Relaxed surfaces of BiAsO4 (P21/m)

Miller indices refer to the conventional cell with roughly a = 5.1 Å, b = 7.2 Å, c = 4.8 Å, beta = 95.0°. A slab's termination, or an adsorbate's site, needn't be the most stable one. Unless it was free, the lattice is the bulk crystal's, which may come from another functional.

A (010) slab (4 As, 4 Bi and 16 O atoms), relaxed in r2SCAN+D4:
24
Lattice="4.7891 0 0 -0.5913 5.049 0 0 0 27.8739" pbc="T T F"
O 0.778 0.886 7.259
As 1.428 1.813 8.497
O 3.092 1.831 8.609
O 0.942 3.439 8.566
Bi 3.776 4.467 8.57
O 0.751 0.893 9.815
O 3.549 4.043 10.829
Bi 0.699 0.633 12.138
O 3.495 1.484 12.105
O 1.284 2.92 12.073
As 2.954 3.09 12.096
O 3.508 4.012 13.398
O 0.69 1.037 14.476
Bi 3.498 4.416 15.735
As 1.244 1.959 15.777
O 2.914 2.129 15.801
O 0.703 3.565 15.769
O 0.649 1.006 17.045
O 3.447 4.156 18.059
Bi 0.422 0.582 19.304
O 3.256 1.61 19.308
O 1.106 3.218 19.265
As 2.769 3.236 19.377
O 3.42 4.163 20.615

A (100) slab (6 As, 6 Bi and 24 O atoms), relaxed in r2SCAN+D4:
36
Lattice="4.7891 0 0 0 7.2241 0 0 0 28.2944" pbc="T T F"
Bi 0.744 5.418 7.329
O 0.82 0.431 7.425
O 0.82 3.181 7.425
O 3.465 5.418 7.987
As 1.244 1.806 8.29
O 2.91 1.806 8.617
O 1.257 5.418 9.4
As 2.951 5.418 9.622
O 0.654 1.806 9.907
O 3.457 4.119 10.534
O 3.457 6.717 10.534
Bi 3.475 1.806 10.738
Bi 0.108 5.418 12.375
O 0.166 0.498 12.595
O 0.166 3.114 12.595
O 2.894 5.418 13.164
As 0.674 1.806 13.515
O 2.35 1.806 13.75
O 0.665 5.418 14.544
As 2.341 5.418 14.779
O 0.121 1.806 15.13
O 2.849 4.11 15.699
O 2.849 6.726 15.699
Bi 2.907 1.806 15.919
Bi 4.329 5.418 17.556
O 4.348 0.507 17.761
O 4.348 3.105 17.761
O 2.361 5.418 18.387
As 0.064 1.806 18.672
O 1.758 1.806 18.895
O 0.105 5.418 19.677
As 1.771 5.418 20.004
O 4.339 1.806 20.307
O 2.195 4.044 20.87
O 2.195 6.793 20.87
Bi 2.272 1.806 20.965

A (101) slab (8 As, 8 Bi and 32 O atoms), relaxed in r2SCAN+D4:
48
Lattice="7.2241 0 0 0 7.3784 0 0 0 28.1231" pbc="T T F"
O 1.806 1.177 7.619
O 1.806 5.694 7.575
As 1.806 7.084 8.445
Bi 1.806 3.211 8.494
O 4.057 3.241 8.759
O 6.779 3.241 8.759
O 0.526 7.146 9.616
O 3.086 7.146 9.616
As 5.418 3.035 9.699
Bi 5.418 6.807 10.072
O 5.418 1.542 10.565
O 1.806 2.356 10.57
O 1.806 4.972 10.914
O 5.418 4.153 10.998
Bi 1.806 7.063 11.544
As 1.806 3.531 11.796
O 4.165 6.721 11.973
O 6.671 6.721 11.973
O 0.51 3.322 12.848
O 3.102 3.322 12.848
Bi 5.418 3.05 13.049
As 5.418 6.552 13.127
O 1.806 5.866 13.813
O 5.418 5.056 13.896
O 1.806 1.141 14.228
O 5.418 0.331 14.31
As 1.806 7.023 14.996
Bi 1.806 3.147 15.074
O 4.122 2.875 15.275
O 6.714 2.875 15.275
O 0.553 6.855 16.15
O 3.059 6.855 16.15
As 5.418 2.666 16.327
Bi 5.418 6.512 16.579
O 1.806 2.044 17.125
O 5.418 1.225 17.209
O 5.418 3.841 17.553
O 1.806 4.654 17.558
Bi 1.806 6.768 18.051
As 1.806 3.162 18.425
O 4.138 6.429 18.507
O 6.698 6.429 18.507
O 0.445 2.956 19.365
O 3.167 2.956 19.365
Bi 5.418 2.986 19.629
As 5.418 6.491 19.678
O 5.418 0.503 20.548
O 5.418 5.02 20.504

A (10-1) slab (6 As, 6 Bi and 24 O atoms), relaxed in r2SCAN+D4 with the first 12 atoms held:
36
Lattice="6.5661 0 0 0 7.2241 0 0 0 25.2283" pbc="T T F"
O 6.269 5.418 10.913
O 6.122 1.806 11.696
As 5.371 5.418 12.353
O 4.292 4.129 12.504
Bi 2.133 5.418 12.523
O 4.292 6.707 12.504
O 1.832 0.517 12.724
Bi 3.991 1.806 12.705
O 1.832 3.095 12.724
As 0.752 1.806 12.876
O 0.001 5.418 13.533
O 6.421 1.806 14.316
O 3.447 5.418 7.465
O 2.967 1.806 8.002
As 2.365 5.418 8.732
Bi 5.421 5.418 8.833
O 1.305 4.09 8.856
O 1.305 6.747 8.856
O 5.317 0.512 8.981
O 5.317 3.1 8.981
As 4.264 1.806 9.083
Bi 1.183 1.806 9.296
O 3.465 5.418 10.059
O 3.304 1.806 10.547
O 2.82 5.418 14.682
O 2.658 1.806 15.169
Bi 4.941 5.418 15.932
As 1.86 5.418 16.145
O 0.807 4.124 16.248
O 0.807 6.712 16.248
O 4.819 0.477 16.373
Bi 0.703 1.806 16.396
O 4.819 3.135 16.373
As 3.759 1.806 16.497
O 3.157 5.418 17.227
O 2.677 1.806 17.763
